Cubic RbNiH3 from first principles

RbNiH3 was built from RbVH3 (Pm-3m; itself a randomly generated crystal) by replacing V by Ni.

Method
VASP relaxed the cell in PBEsol, with PBE PAW potentials (H, Ni, Rb_sv), a 520 eV cutoff, Gaussian smearing of 0.1 eV. A copy was also relaxed with the machine-learned potential MACE-MPA-0.

Computing times, on virtual CPUs of a shared server
Method | k-points | One run
PBEsol (VASP) | 7×7×7 | 50 s on 1 CPU
r2SCAN+rVV10 (VASP) | 7×7×7 | 10 min on 1 CPU
HSE06 (VASP) | 4×4×4 | 6.2 min on 4 CPUs
MACE-MPA-0 | n/a | under 1 s on 1 CPU
One run is the wall time to compute the 10-atom cell from scratch, at fixed geometry with those k-points, plus any analysis of its bands, orbitals and charges, which differs between methods.

A machine-learned potential finds that this structure, once disturbed, distorts and gains at least 159 meV per atom. The properties listed below are for a state with no moment on Ni. The density of states is a broadened average over interpolated bands, and can be 20% or more from the value at the Fermi level itself.

Structure
data_RbNiH3
_symmetry_space_group_name_H-M 'Pm-3m'
_symmetry_Int_Tables_number 221
_cell_length_a 3.712
_cell_length_b 3.712
_cell_length_c 3.712
_cell_angle_alpha 90
_cell_angle_beta 90
_cell_angle_gamma 90
loop_
_atom_site_label
_atom_site_fract_x
_atom_site_fract_y
_atom_site_fract_z
H1 0 0.5 0.5
Ni1 0.5 0.5 0.5
Rb1 0 0 0

Properties
Property | PBEsol | MACE-MPA-0
Formation energy (eV/atom) | 0.051 | 0.058
Volume per atom (Å³) | 10.23 | 10.97
Bulk modulus (GPa) | 67 | 54
Density of states within 0.4 eV of E_F (states/eV per atom) | 0.23 | n/a
Shear modulus (GPa) | 42 | 35
Debye temperature from elasticity (K) | 453 | 415

It has no band gap in PBEsol, and the states at the Fermi level are mainly Ni d.

Stability
At 0 K, MACE-MPA-0 finds it unstable, with imaginary vibration at the zone centre (down to 703i cm⁻¹). In PBEsol it is unstable against its elements.